Relaxed structures: Fm-3m NaF(100) on I4/mmm Ba2ZrS4(001)

5 cells of NaF(100) on 2 of Ba2ZrS4(001), with [031] along [1-10]; the film is strained by −2.4% and −2.4% in the plane and +1.1% along its normal. The learned potential PET-MAD placed the film on the substrate, for up to three pairs of terminations. DFT then relaxed up to 6 Å on each side of the interface, with the rest of the substrate held and the rest of the film rigid, and the same atoms of each slab alone.

The interface (12 Ba, 40 F, 40 Na, 24 S and 6 Zr atoms), relaxed in r2SCAN+rVV10:
122
Lattice="4.9585 4.9585 0 -4.9585 4.9585 0 0 0 53.76" pbc="T T F"
S -0.006 4.953 6.92
S 4.953 4.953 6.92
Ba -2.472 2.478 7.354
Ba -2.472 7.436 7.354
S 0.006 2.477 9.493
Zr -4.955 4.956 9.457
S -2.478 4.956 9.492
Zr 0.003 4.956 9.457
S 2.48 4.956 9.492
S 0.006 7.435 9.493
Ba -2.479 2.479 11.729
Ba 2.479 2.479 11.729
S 0 0 12.072
S 0 4.958 12.072
S -2.479 2.479 14.795
S 2.479 2.479 14.795
Ba 0 0 15.138
Ba 0 4.958 15.138
Zr -2.479 2.479 17.375
S 0 2.479 17.375
Zr 2.479 2.479 17.375
S -2.479 4.958 17.375
S 2.479 4.958 17.375
S 0 7.438 17.375
Ba 0 0 19.611
Ba 0 4.958 19.611
S -2.479 2.479 19.954
S 2.479 2.479 19.954
S 0 0 22.677
S 0 4.958 22.677
Ba -2.479 2.479 23.02
Ba 2.479 2.479 23.02
S -0.009 2.48 25.247
S 2.48 4.948 25.265
S -2.478 4.969 25.271
Zr 0.005 4.974 25.273
S 0.016 7.439 25.278
Zr -0.003 9.904 25.273
Ba -2.353 2.507 27.494
Ba 2.362 2.46 27.487
S 0.003 4.958 27.829
S 4.95 4.96 27.831
F 1.658 2.112 30.157
F -1.581 2.897 30.188
Na -0.401 0.954 30.438
Na 0.477 4.062 30.44
Na -2.432 4.986 30.532
F 2.514 4.99 30.726
Na 1.449 6.903 30.812
Na -1.367 8.039 30.784
F -0.537 6.011 30.884
F 0.623 8.93 30.884
F -0.446 1.06 32.912
F 0.528 3.958 32.911
Na 1.538 2.006 32.969
Na -1.457 3.014 32.964
F -2.438 4.989 32.994
Na 2.52 4.988 32.98
Na -0.455 5.966 33.064
F 1.541 6.971 33.068
F -1.461 7.965 33.056
Na 0.534 8.971 33.063
Na -0.461 1.028 35.294
F 1.524 2.006 35.304
F -1.44 3.01 35.305
Na 0.544 3.988 35.294
Na -2.438 4.986 35.319
F 2.521 4.987 35.308
F -0.45 5.971 35.336
Na 1.534 6.974 35.335
Na -1.451 7.959 35.331
F 0.532 8.963 35.336
F -0.454 1.021 37.627
Na 1.53 2.013 37.627
Na -1.445 3.004 37.627
F 0.538 3.996 37.627
F -2.437 4.988 37.627
Na 2.522 4.988 37.627
Na -0.454 5.979 37.627
F 1.53 6.971 37.627
F -1.445 7.963 37.627
Na 0.538 8.954 37.627
Na -0.454 1.021 39.924
F 1.53 2.013 39.924
F -1.445 3.004 39.924
Na 0.538 3.996 39.924
Na -2.437 4.988 39.924
F 2.522 4.988 39.924
F -0.454 5.979 39.924
Na 1.53 6.971 39.924
Na -1.445 7.963 39.924
F 0.538 8.954 39.924
F -0.454 1.021 42.221
Na 1.53 2.013 42.221
Na -1.445 3.004 42.221
F 0.538 3.996 42.221
F -2.437 4.988 42.221
Na 2.522 4.988 42.221
Na -0.454 5.979 42.221
F 1.53 6.971 42.221
F -1.445 7.963 42.221
Na 0.538 8.954 42.221
Na -0.448 1.024 44.534
F 1.537 2.017 44.526
F -1.438 3.008 44.526
Na 0.544 3.999 44.534
Na -2.432 4.991 44.534
F 2.528 4.992 44.526
F -0.447 5.983 44.526
Na 1.535 6.975 44.534
Na -1.44 7.966 44.534
F 0.545 8.958 44.526
Na 1.53 2.01 46.825
Na -1.445 3.002 46.825
Na 2.521 4.986 46.825
Na -0.454 5.977 46.825
Na 0.538 8.952 46.825
F -0.453 1.019 46.866
F 0.539 3.994 46.866
F -2.436 4.986 46.866
F 1.53 6.969 46.866
F -1.445 7.961 46.866

The strained slab of Fm-3m NaF(100) alone (40 F and 40 Na atoms), relaxed in r2SCAN+rVV10:
80
Lattice="4.9585 4.9585 0 -4.9585 4.9585 0 0 0 30.24" pbc="T T F"
F 1.531 2.012 7.04
F -1.443 3.002 7.043
F 2.523 4.986 7.042
F -0.452 5.978 7.04
F 0.54 8.953 7.039
Na -0.451 1.019 7.059
Na 0.538 3.995 7.058
Na -2.435 4.986 7.055
Na 1.531 6.969 7.059
Na -1.443 7.962 7.053
F -0.451 1.019 9.363
Na 1.532 2.012 9.355
Na -1.443 3.003 9.358
F 0.54 3.995 9.363
F -2.435 4.987 9.362
Na 2.524 4.987 9.358
Na -0.451 5.977 9.359
F 1.532 6.97 9.363
F -1.443 7.961 9.361
Na 0.541 8.953 9.361
Na -0.452 1.022 11.672
F 1.531 2.013 11.671
F -1.444 3.005 11.672
Na 0.539 3.996 11.673
Na -2.436 4.988 11.672
F 2.523 4.988 11.672
F -0.452 5.979 11.671
Na 1.531 6.971 11.673
Na -1.445 7.963 11.669
F 0.54 8.954 11.672
F -0.451 1.022 13.981
Na 1.532 2.013 13.981
Na -1.443 3.005 13.981
F 0.541 3.997 13.981
F -2.434 4.988 13.981
Na 2.524 4.988 13.981
Na -0.451 5.98 13.981
F 1.532 6.972 13.981
F -1.443 7.963 13.981
Na 0.541 8.955 13.981
Na -0.451 1.022 16.278
F 1.532 2.013 16.278
F -1.443 3.005 16.278
Na 0.541 3.997 16.278
Na -2.434 4.988 16.278
F 2.524 4.988 16.278
F -0.451 5.98 16.278
Na 1.532 6.972 16.278
Na -1.443 7.963 16.278
F 0.541 8.955 16.278
F -0.451 1.022 18.575
Na 1.532 2.013 18.575
Na -1.443 3.005 18.575
F 0.541 3.997 18.575
F -2.434 4.988 18.575
Na 2.524 4.988 18.575
Na -0.451 5.98 18.575
F 1.532 6.972 18.575
F -1.443 7.963 18.575
Na 0.541 8.955 18.575
Na -0.446 1.025 20.888
F 1.539 2.017 20.88
F -1.436 3.009 20.88
Na 0.546 4 20.888
Na -2.429 4.992 20.888
F 2.531 4.992 20.88
F -0.444 5.984 20.88
Na 1.538 6.975 20.888
Na -1.437 7.967 20.888
F 0.547 8.959 20.88
F -0.451 1.02 23.22
Na 1.532 2.011 23.179
Na -1.443 3.003 23.179
F 0.541 3.995 23.22
F -2.434 4.987 23.22
Na 2.524 4.986 23.179
Na -0.451 5.978 23.179
F 1.533 6.97 23.22
F -1.442 7.962 23.22
Na 0.54 8.953 23.179
